Relaxed surfaces of CTa2S2Pb2 (R-3m)

Miller indices refer to the conventional cell with roughly a = 3.3 Å, c = 43.5 Å. A slab's termination, or an adsorbate's site, needn't be the most stable one. Unless it was free, the lattice is the bulk crystal's, which may come from another functional.

A (0001) slab (1 C, 2 Pb, 2 S and 2 Ta atoms), relaxed in r2SCAN+rVV10 with the first 2 atoms held:
7
Lattice="3.2469 0 0 -1.6235 2.8119 0 0 0 26.8608" pbc="T T F"
S 0 1.875 13.654
Ta 1.623 0.937 15.293
Pb 0 0 7.577
Pb 0 1.875 10.477
C 0 1.875 16.516
Ta 0 0 17.757
S 0 1.875 19.395
